Relaxed structures: P-3m1 PtS2(0001) on Cmc21 Al4CO4(110)

9 cells of PtS2(0001) on 2 of Al4CO4(110), with [2-1-10] along [1-10]; the film is strained by −1.8% and −3.9% in the plane and +4.2% along its normal. The learned potential PET-MAD placed the film on the substrate, for up to three pairs of terminations. DFT then relaxed up to 6 Å on each side of the interface, with the rest of the substrate held and the rest of the film rigid, and the same atoms of each slab alone.

The interface (64 Al, 16 C, 64 O, 45 Pt and 90 S atoms), relaxed in r2SCAN+rVV10:
279
Lattice="-10.2521 0 0 -5.126 -9.0732 0 0 0 60.48" pbc="T T F"
O -9.778 -6.268 7.661
O -4.652 -6.268 7.661
Al -10.988 -7.149 8.484
Al -5.862 -7.149 8.484
Al -8.719 -5.441 8.685
Al -3.593 -5.441 8.685
O -10.612 -8.732 8.948
O -5.486 -8.732 8.948
C -12.26 -6.107 9.473
C -7.134 -6.107 9.473
O -9.672 -4.179 9.516
O -4.546 -4.179 9.516
O -7.185 -3.065 9.615
O -2.059 -3.065 9.615
Al -11.382 -4.448 10.089
Al -6.256 -4.448 10.089
Al -8.778 -2.738 10.062
Al -3.652 -2.738 10.062
Al -5.348 -0.024 10.624
Al -0.222 -0.024 10.624
Al -12.91 -7.204 10.913
Al -7.784 -7.204 10.913
O -12.122 -8.768 11.299
O -6.996 -8.768 11.299
O -9.516 -7.676 11.321
O -4.39 -7.676 11.321
C -9.52 -1.584 11.329
C -4.394 -1.584 11.329
O -11.156 -4.259 11.882
O -6.03 -4.259 11.882
Al -8.077 -0.731 12.298
Al -2.951 -0.731 12.298
O -12.916 -6.348 12.489
O -7.79 -6.348 12.489
Al -10.602 -2.643 12.472
Al -5.476 -2.643 12.472
Al -9.272 -7.18 13.071
Al -4.146 -7.18 13.071
O -6.955 -1.83 13.064
O -1.829 -1.83 13.064
Al -11.774 -5.276 13.255
Al -6.648 -5.276 13.255
O -13.774 -8.774 13.681
O -8.648 -8.774 13.681
C -10.342 -6.13 14.233
C -5.216 -6.13 14.233
O -10.336 -3.131 14.237
O -5.21 -3.131 14.237
O -7.719 -4.238 14.308
O -2.593 -4.238 14.308
Al -6.938 -2.641 14.653
Al -1.812 -2.641 14.653
Al -9.399 -4.546 14.869
Al -4.273 -4.546 14.869
Al -8.539 -0.009 15.449
Al -3.413 -0.009 15.449
Al -10.999 -7.178 15.665
Al -5.873 -7.178 15.665
O -10.218 -8.774 16.01
O -5.092 -8.774 16.01
O -12.728 -7.668 16.081
O -7.602 -7.668 16.081
C -7.595 -1.593 16.085
C -2.469 -1.593 16.085
O -9.29 -4.238 16.636
O -4.163 -4.238 16.636
Al -6.161 -0.736 17.052
Al -1.035 -0.736 17.052
Al -8.676 -2.641 17.231
Al -3.55 -2.641 17.231
O -10.983 -6.365 17.257
O -5.857 -6.365 17.257
Al -12.466 -7.178 17.839
Al -7.34 -7.178 17.839
O -10.159 -1.828 17.813
O -5.033 -1.828 17.813
Al -9.855 -5.273 18.018
Al -4.729 -5.273 18.018
O -11.852 -8.774 18.434
O -6.727 -8.774 18.434
C -13.547 -6.13 18.985
C -8.421 -6.13 18.985
O -8.414 -3.131 18.989
O -3.288 -3.131 18.989
O -10.924 -4.238 19.06
O -5.798 -4.238 19.06
Al -10.142 -2.641 19.406
Al -5.016 -2.641 19.406
Al -12.603 -4.546 19.621
Al -7.477 -4.546 19.621
Al -6.617 -0.009 20.201
Al -1.491 -0.009 20.201
Al -14.204 -7.178 20.417
Al -9.078 -7.178 20.417
O -13.423 -8.774 20.763
O -8.297 -8.774 20.763
O -10.806 -7.668 20.833
O -5.68 -7.668 20.833
C -10.8 -1.593 20.837
C -5.674 -1.593 20.837
O -12.48 -4.243 21.385
O -7.354 -4.234 21.387
Al -9.37 -0.737 21.811
Al -4.241 -0.737 21.806
O -9.052 -6.376 22.012
O -3.932 -6.377 22.013
Al -6.744 -2.64 22.002
Al -1.613 -2.648 21.989
Al -10.539 -7.179 22.586
Al -5.408 -7.184 22.601
O -8.227 -1.808 22.587
O -3.094 -1.815 22.56
Al -13.067 -5.264 22.76
Al -7.93 -5.265 22.758
O -15.092 -8.794 23.205
O -9.964 -8.78 23.185
C -11.636 -6.136 23.731
C -6.495 -6.117 23.745
O -9.026 -4.239 23.744
O -11.623 -3.154 23.747
O -3.893 -4.224 23.754
O -6.511 -3.148 23.763
Al -8.249 -2.68 24.147
Al -3.101 -2.66 24.132
Al -10.669 -4.589 24.415
Al -5.533 -4.558 24.445
Al -14.873 -8.995 25.001
Al -9.762 -8.979 24.97
Al -12.365 -7.275 25.014
Al -7.222 -7.26 25.023
O -13.943 -7.617 25.506
O -8.794 -7.636 25.524
C -3.768 -1.552 25.537
O -11.465 -8.709 25.57
O -6.307 -8.676 25.603
C -8.901 -1.609 25.615
O -10.481 -4.326 26.106
O -5.331 -4.252 26.136
Al -7.299 -0.926 26.346
Al -2.24 -0.82 26.356
Al -10.153 -2.733 26.59
Al -4.869 -2.686 26.615
O -1.269 -1.904 27.206
O -6.171 -1.778 27.288
S -12.167 -6.123 29.047
S -3.704 -3.054 28.991
S -7.082 -9.059 29.063
S -10.504 -9.047 29.112
S -5.383 -6.096 29.062
S -8.739 -0.045 29.052
S -8.778 -6.052 29.174
S -10.346 -3.12 29.16
S -7.169 -3.125 29.181
Pt -13.897 -7.113 30.334
Pt -12.191 -4.101 30.286
Pt -10.468 -1.07 30.327
Pt -3.661 -1.054 30.326
Pt -10.49 -7.103 30.428
Pt -7.065 -7.107 30.405
Pt -5.368 -4.095 30.357
Pt -7.073 -1.068 30.392
Pt -8.769 -4.11 30.552
S -5.342 -8.155 31.621
S -3.626 -5.103 31.578
S -5.343 -2.089 31.632
S -1.94 -2.098 31.571
S -8.775 -8.165 31.668
S -12.212 -8.134 31.655
S -10.602 -5.099 31.724
S -6.991 -5.138 31.745
S -8.794 -2.041 31.697
S -12.198 -6.169 34.525
S -8.78 -6.169 34.525
S -5.363 -6.169 34.525
S -10.489 -3.145 34.525
S -7.072 -3.145 34.525
S -3.654 -3.145 34.525
S -8.78 -0.121 34.525
S -5.363 -0.121 34.525
S -1.946 -0.121 34.525
Pt -13.907 -7.19 35.812
Pt -10.49 -7.19 35.812
Pt -7.072 -7.19 35.812
Pt -12.198 -4.166 35.812
Pt -8.781 -4.166 35.812
Pt -5.364 -4.166 35.812
Pt -10.49 -1.141 35.812
Pt -7.072 -1.141 35.812
Pt -3.655 -1.141 35.812
S -12.198 -8.21 37.099
S -8.781 -8.21 37.099
S -5.363 -8.21 37.099
S -10.489 -5.186 37.099
S -7.072 -5.186 37.099
S -3.655 -5.186 37.099
S -8.781 -2.162 37.099
S -5.363 -2.162 37.099
S -1.946 -2.162 37.099
S -12.198 -6.169 39.835
S -8.78 -6.169 39.835
S -5.363 -6.169 39.835
S -10.489 -3.145 39.835
S -7.072 -3.145 39.835
S -3.654 -3.145 39.835
S -8.78 -0.121 39.835
S -5.363 -0.121 39.835
S -1.946 -0.121 39.835
Pt -13.907 -7.19 41.121
Pt -10.49 -7.19 41.121
Pt -7.072 -7.19 41.121
Pt -12.198 -4.166 41.121
Pt -8.781 -4.166 41.121
Pt -5.364 -4.166 41.121
Pt -10.49 -1.141 41.121
Pt -7.072 -1.141 41.121
Pt -3.655 -1.141 41.121
S -12.198 -8.21 42.408
S -8.781 -8.21 42.408
S -5.363 -8.21 42.408
S -10.489 -5.186 42.408
S -7.072 -5.186 42.408
S -3.655 -5.186 42.408
S -8.781 -2.162 42.408
S -5.363 -2.162 42.408
S -1.946 -2.162 42.408
S -12.198 -6.169 45.144
S -8.78 -6.169 45.144
S -5.363 -6.169 45.144
S -10.489 -3.145 45.144
S -7.072 -3.145 45.144
S -3.654 -3.145 45.144
S -8.78 -0.121 45.144
S -5.363 -0.121 45.144
S -1.946 -0.121 45.144
Pt -13.907 -7.19 46.43
Pt -10.49 -7.19 46.43
Pt -7.072 -7.19 46.43
Pt -12.198 -4.166 46.43
Pt -8.781 -4.166 46.43
Pt -5.364 -4.166 46.43
Pt -10.49 -1.141 46.43
Pt -7.072 -1.141 46.43
Pt -3.655 -1.141 46.43
S -12.198 -8.21 47.717
S -8.781 -8.21 47.717
S -5.363 -8.21 47.717
S -10.489 -5.186 47.717
S -7.072 -5.186 47.717
S -3.655 -5.186 47.717
S -8.781 -2.162 47.717
S -5.363 -2.162 47.717
S -1.946 -2.162 47.717
S -12.202 -6.244 50.43
S -8.784 -6.244 50.43
S -5.367 -6.244 50.43
S -10.493 -3.219 50.43
S -7.076 -3.219 50.43
S -3.659 -3.219 50.43
S -8.784 -0.195 50.43
S -5.367 -0.195 50.43
S -1.95 -0.195 50.43
Pt -13.911 -7.27 51.705
Pt -10.494 -7.27 51.705
Pt -7.077 -7.27 51.705
Pt -12.203 -4.246 51.705
Pt -8.785 -4.246 51.705
Pt -5.368 -4.246 51.705
Pt -10.494 -1.221 51.705
Pt -7.077 -1.221 51.705
Pt -3.659 -1.221 51.705
S -12.202 -8.292 53.001
S -8.785 -8.292 53.001
S -5.368 -8.292 53.001
S -10.494 -5.267 53.001
S -7.076 -5.267 53.001
S -3.659 -5.267 53.001
S -8.785 -2.243 53.001
S -5.368 -2.243 53.001
S -1.95 -2.243 53.001

The strained slab of P-3m1 PtS2(0001) alone (45 Pt and 90 S atoms), relaxed in r2SCAN+rVV10:
135
Lattice="-10.2521 0 0 -5.126 -9.0732 0 0 0 38.4" pbc="T T F"
S -12.164 -6.11 7.322
S -8.746 -6.11 7.322
S -5.329 -6.11 7.322
S -10.456 -3.086 7.321
S -7.038 -3.086 7.321
S -3.621 -3.086 7.321
S -8.747 -0.061 7.321
S -5.33 -0.062 7.322
S -1.912 -0.061 7.322
Pt -13.873 -7.135 8.618
Pt -10.455 -7.135 8.618
Pt -7.038 -7.136 8.619
Pt -12.164 -4.11 8.618
Pt -8.747 -4.11 8.618
Pt -5.33 -4.11 8.618
Pt -10.456 -1.086 8.618
Pt -7.039 -1.087 8.618
Pt -3.621 -1.086 8.618
S -12.165 -8.158 9.891
S -8.747 -8.158 9.892
S -5.329 -8.157 9.892
S -10.456 -5.133 9.892
S -7.039 -5.133 9.892
S -3.621 -5.133 9.891
S -8.747 -2.108 9.893
S -5.33 -2.109 9.893
S -1.913 -2.109 9.893
S -12.165 -6.177 12.604
S -8.747 -6.177 12.604
S -5.33 -6.177 12.604
S -10.456 -3.153 12.604
S -7.039 -3.153 12.604
S -3.621 -3.153 12.604
S -8.747 -0.128 12.604
S -5.33 -0.128 12.604
S -1.913 -0.128 12.604
Pt -13.874 -7.198 13.89
Pt -10.457 -7.198 13.89
Pt -7.039 -7.198 13.89
Pt -12.165 -4.173 13.89
Pt -8.748 -4.173 13.89
Pt -5.331 -4.173 13.89
Pt -10.457 -1.149 13.89
Pt -7.039 -1.149 13.89
Pt -3.622 -1.149 13.89
S -12.165 -8.218 15.177
S -8.748 -8.218 15.177
S -5.33 -8.218 15.177
S -10.456 -5.194 15.177
S -7.039 -5.194 15.177
S -3.622 -5.194 15.177
S -8.748 -2.17 15.177
S -5.33 -2.17 15.177
S -1.913 -2.17 15.177
S -12.165 -6.177 17.913
S -8.747 -6.177 17.913
S -5.33 -6.177 17.913
S -10.456 -3.153 17.913
S -7.039 -3.153 17.913
S -3.621 -3.153 17.913
S -8.747 -0.128 17.913
S -5.33 -0.128 17.913
S -1.913 -0.128 17.913
Pt -13.874 -7.198 19.199
Pt -10.457 -7.198 19.199
Pt -7.039 -7.198 19.199
Pt -12.165 -4.173 19.199
Pt -8.748 -4.173 19.199
Pt -5.331 -4.173 19.199
Pt -10.457 -1.149 19.199
Pt -7.039 -1.149 19.199
Pt -3.622 -1.149 19.199
S -12.165 -8.218 20.486
S -8.748 -8.218 20.486
S -5.33 -8.218 20.486
S -10.456 -5.194 20.486
S -7.039 -5.194 20.486
S -3.622 -5.194 20.486
S -8.748 -2.17 20.486
S -5.33 -2.17 20.486
S -1.913 -2.17 20.486
S -12.165 -6.177 23.222
S -8.747 -6.177 23.222
S -5.33 -6.177 23.222
S -10.456 -3.153 23.222
S -7.039 -3.153 23.222
S -3.621 -3.153 23.222
S -8.747 -0.128 23.222
S -5.33 -0.128 23.222
S -1.913 -0.128 23.222
Pt -13.874 -7.198 24.509
Pt -10.457 -7.198 24.509
Pt -7.039 -7.198 24.509
Pt -12.165 -4.173 24.509
Pt -8.748 -4.173 24.509
Pt -5.331 -4.173 24.509
Pt -10.457 -1.149 24.509
Pt -7.039 -1.149 24.509
Pt -3.622 -1.149 24.509
S -12.165 -8.218 25.796
S -8.748 -8.218 25.796
S -5.33 -8.218 25.796
S -10.456 -5.194 25.796
S -7.039 -5.194 25.796
S -3.622 -5.194 25.796
S -8.748 -2.17 25.796
S -5.33 -2.17 25.796
S -1.913 -2.17 25.796
S -12.169 -6.252 28.509
S -8.752 -6.252 28.509
S -5.334 -6.252 28.509
S -10.46 -3.227 28.509
S -7.043 -3.227 28.509
S -3.626 -3.227 28.509
S -8.752 -0.203 28.509
S -5.334 -0.203 28.509
S -1.917 -0.203 28.509
Pt -13.878 -7.278 29.783
Pt -10.461 -7.278 29.783
Pt -7.044 -7.278 29.783
Pt -12.17 -4.253 29.783
Pt -8.752 -4.253 29.783
Pt -5.335 -4.253 29.783
Pt -10.461 -1.229 29.783
Pt -7.044 -1.229 29.783
Pt -3.626 -1.229 29.783
S -12.17 -8.299 31.079
S -8.752 -8.299 31.079
S -5.335 -8.299 31.079
S -10.461 -5.275 31.079
S -7.043 -5.275 31.079
S -3.626 -5.275 31.079
S -8.752 -2.251 31.079
S -5.335 -2.251 31.079
S -1.917 -2.251 31.079
